Relaxed point defects in GaAs3In2 (P3m1)

Each is one defect in a periodic cell, named by the atoms that it adds and removes. Nearby atoms may have rearranged, and its site needn't be the most stable one. Unless it was free, the lattice is the bulk crystal's, which may come from another functional.

As in place of one Ga atom (As73Ga23In48, charge +2), relaxed in r2SCAN:
144
Lattice="6.3251 10.9553 -10.3617 6.3251 10.9553 10.3617 12.6501 -7.3035 -10.3617" pbc="T T T"
In 16.813 2.401 -17.281
In 18.98 6.15 -17.28
As 16.889 2.445 -14.655
As 18.98 6.066 -14.654
As 14.766 -1.209 -14.636
As 14.76 6.089 -14.633
As 21.084 9.732 -14.636
In 14.769 1.231 -13.703
In 12.655 4.873 -13.687
In 16.866 4.875 -13.693
In 10.565 8.514 -13.701
In 14.765 8.524 -13.688
In 18.975 8.513 -13.703
As 12.651 -2.396 -11.054
As 14.768 1.23 -11.053
As 18.973 8.51 -11.053
As 21.057 12.156 -11.056
As 10.54 1.232 -11.045
As 12.658 4.868 -11.042
As 16.871 4.869 -11.048
As 10.575 8.505 -11.049
As 14.767 8.518 -11.043
As 16.857 12.17 -11.044
Ga 14.737 -3.569 -10.264
Ga 12.656 0.043 -10.296
Ga 16.867 0.015 -10.295
Ga 10.553 3.667 -10.289
Ga 14.768 3.662 -10.296
Ga 18.978 3.659 -10.3
Ga 8.514 7.293 -10.261
Ga 12.685 7.293 -10.284
Ga 16.872 7.303 -10.297
Ga 21.079 7.308 -10.296
Ga 10.598 10.901 -10.262
Ga 14.761 10.95 -10.29
Ga 18.951 10.94 -10.297
Ga 23.121 10.947 -10.263
As 6.33 10.958 -10.295
As 18.975 10.953 -7.851
As 10.527 -3.64 -7.832
As 8.434 -0.001 -7.844
As 12.654 0.005 -7.85
As 10.541 3.647 -7.843
As 14.759 3.654 -7.846
As 8.441 7.275 -7.829
As 12.663 7.298 -7.835
As 16.867 7.306 -7.847
As 6.332 10.95 -7.847
As 10.568 10.965 -7.829
As 14.763 10.961 -7.843
As 16.868 14.611 -7.845
As 21.066 14.618 -7.832
In 8.414 -4.853 -6.895
In 10.546 -1.193 -6.898
In 14.763 -1.191 -6.902
In 8.437 2.432 -6.901
In 12.656 2.439 -6.909
In 16.869 2.441 -6.927
In 6.33 6.06 -6.89
In 10.57 6.07 -6.891
In 14.774 6.082 -6.896
In 18.976 6.09 -6.928
In 8.502 9.7 -6.912
In 12.68 9.729 -6.893
In 16.869 9.74 -6.911
In 21.066 9.728 -6.902
In 10.569 13.405 -6.892
In 14.765 13.395 -6.903
In 18.958 13.381 -6.899
As 6.335 -1.214 -4.275
As 10.545 -1.219 -4.273
As 4.219 2.434 -4.251
As 8.436 2.432 -4.272
As 12.642 2.438 -4.278
As 16.849 2.427 -4.288
As 6.33 6.081 -4.266
As 10.541 6.087 -4.266
As 14.76 6.09 -4.253
As 18.978 6.113 -4.288
As 8.424 9.746 -4.287
As 12.651 9.742 -4.267
As 16.863 9.75 -4.279
As 10.551 13.392 -4.268
As 14.763 13.396 -4.274
As 18.98 13.394 -4.274
As 12.653 17.048 -4.253
As 16.871 17.038 -4.276
In 16.89 4.865 -3.383
In 6.335 1.215 -3.326
In 10.542 1.215 -3.327
In 14.741 1.212 -3.343
In 4.217 4.877 -3.328
In 8.44 4.864 -3.322
In 12.649 4.868 -3.327
In 6.33 8.516 -3.329
In 10.542 8.526 -3.333
In 14.765 8.534 -3.329
In 18.975 8.55 -3.342
In 8.445 12.179 -3.33
In 12.663 12.179 -3.323
In 16.872 12.185 -3.328
In 10.543 15.83 -3.329
In 14.769 15.829 -3.328
As 2.131 1.231 -0.684
As 6.32 1.222 -0.68
As 4.219 4.867 -0.683
As 8.436 4.869 -0.678
As 12.657 4.871 -0.683
As 16.843 4.885 -0.688
As 6.329 8.521 -0.685
As 10.541 8.523 -0.685
As 14.762 8.518 -0.684
As 8.438 12.172 -0.685
As 12.654 12.172 -0.679
As 10.549 15.827 -0.684
As 14.753 15.829 -0.681
As 12.655 19.454 -0.686
Ga 10.541 3.648 0.071
Ga 14.711 3.599 0.098
Ga 6.33 3.66 0.075
Ga 8.437 7.307 0.066
Ga 12.651 7.31 0.066
Ga 16.895 7.382 0.098
Ga 10.547 10.961 0.066
Ga 14.769 10.971 0.072
Ga 12.653 14.61 0.076
As 2.131 3.664 2.529
As 6.336 3.665 2.523
As 4.223 7.305 2.516
As 8.435 7.303 2.515
As 12.642 7.31 2.511
As 6.329 10.956 2.512
As 10.546 10.957 2.515
As 8.439 14.604 2.514
As 12.647 14.593 2.524
As 10.545 18.233 2.53
In 8.439 9.74 3.436
In 6.331 6.102 3.467
In 10.541 6.089 3.455
In 12.652 9.743 3.455
In 10.536 13.384 3.468
As 8.455 9.731 6.077
In 6.328 8.553 6.981
In 8.415 12.167 6.983

One interstitial As atom (As73Ga24In48, charge +3), loosely relaxed in r2SCAN:
145
Lattice="6.3251 10.9553 -10.3617 6.3251 10.9553 10.3617 12.6501 -7.3035 -10.3617" pbc="T T T"
In 16.739 2.362 -17.388
In 18.973 6.227 -17.385
As 14.771 -1.225 -14.641
As 16.868 2.438 -14.645
As 14.701 6.122 -14.647
As 18.974 6.084 -14.637
As 21.105 9.726 -14.642
In 12.621 4.88 -13.663
In 10.542 8.523 -13.685
In 14.739 8.548 -13.661
In 14.623 1.139 -13.604
In 16.733 4.952 -13.58
In 18.974 8.684 -13.61
As 12.65 -2.432 -11.044
As 10.542 1.216 -11.039
As 14.762 1.221 -10.994
As 12.643 4.869 -11.027
As 16.856 4.873 -10.974
As 10.548 8.515 -11.042
As 14.753 8.527 -11.026
As 18.972 8.514 -10.996
As 16.864 12.172 -11.037
As 21.079 12.167 -11.043
Ga 14.761 -3.64 -10.32
Ga 12.633 -0.004 -10.286
Ga 10.54 3.648 -10.289
Ga 14.732 3.662 -10.262
Ga 18.973 3.657 -10.269
Ga 8.448 7.289 -10.323
Ga 12.651 7.306 -10.288
Ga 16.848 7.327 -10.262
Ga 23.183 10.949 -10.318
Ga 10.563 10.954 -10.323
Ga 14.762 10.966 -10.286
Ga 18.971 10.977 -10.286
As 10.49 -3.616 -7.874
As 8.441 7.236 -7.872
As 10.601 10.979 -7.872
As 21.024 14.633 -7.876
As 8.424 0.004 -7.844
As 12.651 0.006 -7.839
As 10.54 3.635 -7.843
As 14.758 3.649 -7.822
As 18.972 3.652 -7.829
As 12.661 7.295 -7.84
As 16.866 7.303 -7.823
As 6.323 10.948 -7.818
As 14.769 10.962 -7.84
As 18.968 10.95 -7.841
As 16.856 14.612 -7.843
In 8.561 9.663 -7.025
In 10.538 -1.185 -6.915
In 14.757 -1.191 -6.909
In 8.432 2.435 -6.903
In 12.65 2.438 -6.895
In 16.867 2.44 -6.891
In 6.329 6.067 -6.912
In 10.571 6.064 -6.918
In 14.765 6.083 -6.889
In 18.969 6.084 -6.89
In 12.681 9.725 -6.918
In 16.864 9.739 -6.897
In 21.057 9.723 -6.911
In 10.561 13.399 -6.913
In 14.758 13.392 -6.903
In 18.947 13.381 -6.916
As 6.322 10.952 -5.119
As 6.317 -1.211 -4.269
As 10.523 -1.228 -4.284
As 4.212 2.422 -4.263
As 8.436 2.418 -4.276
As 12.647 2.429 -4.269
As 16.867 2.431 -4.262
As 6.329 6.02 -4.285
As 10.524 6.072 -4.286
As 14.755 6.087 -4.261
As 18.975 6.086 -4.261
As 8.437 9.743 -4.28
As 16.864 9.744 -4.272
As 12.647 9.761 -4.286
As 10.604 13.42 -4.287
As 14.78 13.395 -4.276
As 18.984 13.413 -4.284
As 12.657 17.048 -4.262
As 16.856 17.045 -4.271
In 6.327 1.221 -3.322
In 10.546 1.222 -3.315
In 14.757 1.225 -3.323
In 4.208 4.843 -3.309
In 8.447 4.835 -3.302
In 12.658 4.865 -3.323
In 16.868 4.868 -3.326
In 14.76 8.52 -3.326
In 18.96 8.519 -3.323
In 12.691 12.183 -3.303
In 16.873 12.17 -3.318
In 10.566 15.845 -3.305
In 14.76 15.824 -3.322
In 6.331 8.371 -3.22
In 10.683 8.438 -3.248
In 8.569 12.254 -3.22
As 2.122 1.22 -0.672
As 6.334 1.219 -0.681
As 4.221 4.867 -0.674
As 8.432 4.861 -0.666
As 12.638 4.87 -0.684
As 16.855 4.872 -0.672
As 14.751 8.526 -0.685
As 12.656 12.172 -0.667
As 10.545 15.816 -0.671
As 14.759 15.811 -0.679
As 12.651 19.458 -0.671
As 6.323 8.514 -0.615
As 10.535 8.522 -0.636
As 8.439 12.174 -0.614
Ga 14.743 3.653 0.035
Ga 16.861 7.319 0.036
Ga 6.327 3.65 0.074
Ga 10.544 3.651 0.073
Ga 4.208 7.286 0.096
Ga 8.441 7.282 0.097
Ga 12.667 7.298 0.076
Ga 10.568 10.964 0.097
Ga 14.765 10.957 0.071
Ga 8.447 14.626 0.095
Ga 12.657 14.608 0.074
As 2.157 3.684 2.492
As 6.332 3.661 2.521
As 4.222 7.308 2.537
As 8.433 7.304 2.537
As 12.639 7.308 2.522
As 10.539 10.952 2.538
As 8.429 14.594 2.537
As 12.645 14.595 2.521
As 10.536 18.192 2.494
In 14.743 6.097 3.45
In 6.328 6.091 3.472
In 10.541 6.086 3.465
In 8.43 9.741 3.471
In 12.652 9.741 3.466
In 10.542 13.387 3.471
As 8.432 9.736 6.1
In 6.328 8.53 7.038
In 8.427 12.167 7.036
Ga 6.328 10.956 10.341

Ga in place of one As atom (As71Ga25In48, charge -2), relaxed in r2SCAN:
144
Lattice="6.3251 10.9553 -10.3617 6.3251 10.9553 10.3617 12.6501 -7.3035 -10.3617" pbc="T T T"
In 16.878 2.434 -17.257
In 18.959 6.094 -17.28
As 18.994 6.07 -14.673
As 14.759 -1.198 -14.612
As 16.882 2.443 -14.626
As 14.766 6.08 -14.633
As 21.082 9.716 -14.626
In 14.774 1.239 -13.674
In 12.651 4.878 -13.691
In 16.895 4.889 -13.672
In 10.542 8.526 -13.697
In 14.773 8.515 -13.677
In 18.976 8.483 -13.673
As 12.647 -2.434 -11.044
As 10.561 1.214 -11.042
As 14.768 1.222 -11.03
As 12.632 4.871 -11.042
As 16.843 4.858 -11.025
As 10.54 8.52 -11.05
As 14.757 8.522 -11.032
As 18.976 8.528 -11.027
As 16.858 12.181 -11.04
As 21.081 12.156 -11.03
Ga 12.667 0.007 -10.297
Ga 10.535 3.656 -10.304
Ga 14.751 3.673 -10.3
Ga 8.434 7.297 -10.314
Ga 12.648 7.31 -10.298
Ga 16.874 7.302 -10.304
Ga 18.959 10.946 -10.302
Ga 6.328 10.957 -10.307
Ga 10.544 10.959 -10.305
Ga 14.756 10.961 -10.297
As 10.528 -3.647 -7.865
As 8.431 7.284 -7.869
As 6.326 10.956 -7.859
As 10.54 10.955 -7.859
As 16.87 14.614 -7.85
As 8.435 -0.005 -7.849
As 12.654 -0.008 -7.842
As 16.862 -0.002 -7.845
As 10.536 3.645 -7.849
As 14.753 3.648 -7.841
As 18.94 3.633 -7.846
As 12.649 7.304 -7.845
As 16.878 7.295 -7.844
As 21.083 7.338 -7.842
As 14.757 10.955 -7.844
As 18.975 10.956 -7.843
As 21.091 14.605 -7.843
In 8.429 -4.866 -6.905
In 10.54 -1.216 -6.903
In 14.765 -1.228 -6.896
In 8.42 2.434 -6.915
In 12.648 2.433 -6.906
In 16.866 2.434 -6.881
In 6.321 6.076 -6.914
In 10.541 6.084 -6.91
In 14.766 6.088 -6.912
In 19.004 6.069 -6.92
In 8.434 9.717 -6.926
In 12.644 9.743 -6.901
In 16.87 9.732 -6.911
In 21.086 9.742 -6.882
In 10.561 13.401 -6.924
In 14.762 13.395 -6.911
In 18.977 13.393 -6.909
As 6.342 -1.226 -4.253
As 10.552 -1.225 -4.27
As 4.217 2.435 -4.281
As 8.433 2.434 -4.28
As 12.649 2.427 -4.271
As 6.326 6.095 -4.28
As 10.547 6.095 -4.278
As 14.757 6.087 -4.276
As 18.973 6.086 -4.277
As 12.635 9.745 -4.272
As 16.864 9.738 -4.276
As 8.433 9.757 -4.318
As 10.525 13.375 -4.316
As 14.756 13.381 -4.28
As 18.981 13.393 -4.273
As 12.641 17.036 -4.28
As 16.865 17.043 -4.283
As 16.848 2.421 -4.249
In 6.325 1.22 -3.332
In 10.538 1.212 -3.327
In 14.749 1.193 -3.312
In 4.223 4.872 -3.331
In 8.437 4.876 -3.34
In 12.649 4.868 -3.329
In 16.868 4.869 -3.33
In 6.357 8.536 -3.314
In 10.513 8.538 -3.316
In 14.745 8.531 -3.335
In 18.977 8.523 -3.33
In 12.627 12.192 -3.316
In 16.871 12.177 -3.329
In 10.546 15.789 -3.316
In 14.756 15.822 -3.342
In 8.437 12.17 -3.229
As 2.107 1.217 -0.688
As 6.325 1.221 -0.685
As 4.21 4.86 -0.685
As 8.436 4.876 -0.694
As 12.657 4.855 -0.681
As 16.863 4.867 -0.683
As 6.31 8.517 -0.668
As 10.556 8.521 -0.669
As 14.751 8.524 -0.69
Ga 8.43 12.163 -0.671
As 12.672 12.159 -0.67
As 10.532 15.833 -0.669
As 14.755 15.818 -0.695
As 12.656 19.482 -0.687
Ga 6.333 3.664 0.048
Ga 8.435 7.323 0.046
Ga 12.637 7.298 0.049
Ga 6.394 11.009 0.029
Ga 10.477 11.014 0.03
Ga 8.435 14.517 0.038
Ga 12.64 14.604 0.044
Ga 14.76 3.639 0.063
Ga 2.11 3.651 0.056
Ga 10.537 3.66 0.056
Ga 4.237 7.298 0.058
Ga 16.856 7.312 0.051
Ga 14.769 10.972 0.055
Ga 10.559 18.249 0.055
As 2.107 3.645 2.504
As 6.339 3.663 2.493
As 8.433 7.32 2.506
As 12.652 7.305 2.508
As 10.577 10.938 2.513
As 12.636 14.597 2.505
As 10.541 18.261 2.514
In 6.332 6.098 3.448
In 10.537 6.102 3.444
In 8.435 9.774 3.432
In 10.517 13.375 3.439
In 12.653 9.738 3.477
As 8.432 9.736 6.076
In 6.328 8.518 7.028
In 8.435 12.172 7.028

In in place of one As atom (As71Ga24In49, charge -2), relaxed in r2SCAN:
144
Lattice="6.3251 10.9553 -10.3617 6.3251 10.9553 10.3617 12.6501 -7.3035 -10.3617" pbc="T T T"
In 16.882 2.44 -17.256
In 14.753 6.089 -17.263
In 18.944 6.105 -17.305
As 18.967 6.087 -14.703
As 14.759 -1.186 -14.593
As 16.88 2.445 -14.625
As 14.765 6.08 -14.629
As 21.081 9.72 -14.626
In 14.773 1.249 -13.66
In 12.647 4.882 -13.689
In 16.893 4.886 -13.67
In 10.54 8.528 -13.697
In 14.781 8.512 -13.666
In 18.98 8.488 -13.672
As 10.538 8.523 -11.051
As 12.647 -2.433 -11.045
As 10.581 1.215 -11.041
As 14.772 1.224 -11.02
As 12.609 4.877 -11.041
As 16.794 4.861 -11.022
As 14.756 8.526 -11.024
As 18.957 8.562 -11.023
As 16.848 12.196 -11.038
As 21.083 12.158 -11.02
Ga 12.678 0.007 -10.295
Ga 10.524 3.656 -10.304
Ga 14.715 3.674 -10.294
Ga 18.928 3.652 -10.303
Ga 8.434 7.293 -10.326
Ga 12.644 7.314 -10.297
Ga 16.867 7.307 -10.292
Ga 21.084 7.344 -10.289
Ga 6.332 10.966 -10.31
Ga 10.544 10.963 -10.309
Ga 14.753 10.967 -10.297
Ga 18.948 10.971 -10.298
As 10.514 -3.638 -7.878
As 8.431 7.269 -7.885
As 6.328 10.96 -7.864
As 10.538 10.958 -7.865
As 16.87 14.619 -7.851
As 8.437 -0.006 -7.849
As 12.655 -0.009 -7.84
As 16.858 -0.003 -7.844
As 10.533 3.644 -7.849
As 14.748 3.647 -7.836
As 18.918 3.624 -7.822
As 12.647 7.306 -7.845
As 16.874 7.299 -7.835
As 21.082 7.363 -7.814
As 14.755 10.957 -7.844
As 18.974 10.963 -7.839
As 23.191 10.965 -7.848
As 21.093 14.607 -7.841
In 8.433 9.702 -6.955
In 10.576 13.411 -6.952
In 10.541 -1.215 -6.899
In 14.764 -1.23 -6.896
In 8.419 2.433 -6.915
In 12.644 2.432 -6.903
In 16.849 2.426 -6.857
In 6.318 6.08 -6.914
In 10.541 6.083 -6.91
In 14.762 6.088 -6.909
In 19 6.073 -6.922
In 12.641 9.746 -6.904
In 16.87 9.738 -6.909
In 21.087 9.766 -6.858
In 14.764 13.398 -6.912
In 18.977 13.4 -6.906
As 8.432 9.727 -4.352
As 10.553 -1.223 -4.266
As 4.215 2.436 -4.285
As 8.43 2.437 -4.28
As 12.646 2.425 -4.268
As 6.324 6.097 -4.281
As 10.55 6.097 -4.279
As 14.756 6.089 -4.274
As 18.973 6.089 -4.279
As 12.633 9.747 -4.276
As 16.863 9.741 -4.275
As 10.551 13.391 -4.349
As 14.757 13.379 -4.281
As 18.982 13.398 -4.271
As 12.639 17.039 -4.28
As 16.862 17.046 -4.283
As 6.35 -1.229 -4.234
As 16.84 2.418 -4.23
In 8.437 12.17 -3.37
In 6.323 1.223 -3.332
In 10.533 1.215 -3.324
In 14.742 1.193 -3.299
In 4.222 4.872 -3.332
In 8.439 4.881 -3.344
In 12.65 4.867 -3.328
In 16.868 4.872 -3.329
In 6.351 8.538 -3.314
In 10.516 8.54 -3.317
In 14.743 8.534 -3.337
In 18.976 8.525 -3.329
In 12.628 12.189 -3.317
In 16.873 12.18 -3.328
In 10.541 15.794 -3.317
In 14.754 15.821 -3.348
As 2.108 1.219 -0.691
As 6.324 1.226 -0.686
As 4.203 4.85 -0.686
As 12.666 4.845 -0.68
As 8.437 4.884 -0.701
As 16.865 4.871 -0.683
As 6.291 8.492 -0.667
As 10.576 8.492 -0.669
As 14.752 8.526 -0.695
In 8.43 12.164 -0.681
As 12.716 12.158 -0.67
As 14.749 15.815 -0.703
As 10.547 15.865 -0.669
As 12.666 19.497 -0.688
Ga 6.336 3.671 0.036
Ga 12.652 7.28 0.049
Ga 16.852 7.317 0.041
Ga 12.642 14.606 0.049
Ga 2.106 3.647 0.054
Ga 14.767 3.637 0.064
Ga 10.535 3.67 0.055
Ga 4.229 7.278 0.058
Ga 8.434 7.323 0.052
Ga 10.59 10.955 0.061
Ga 14.8 10.97 0.054
Ga 10.574 18.271 0.054
As 2.105 3.644 2.5
As 6.352 3.672 2.477
As 8.431 7.319 2.509
As 12.654 7.306 2.509
As 10.596 10.928 2.539
As 12.637 14.6 2.507
In 6.328 6.1 3.449
In 10.538 6.105 3.444
In 8.434 9.773 3.425
In 10.519 13.377 3.435
In 12.668 9.731 3.501
As 8.432 9.74 6.07
In 6.33 8.521 7.028
In 8.434 12.174 7.025
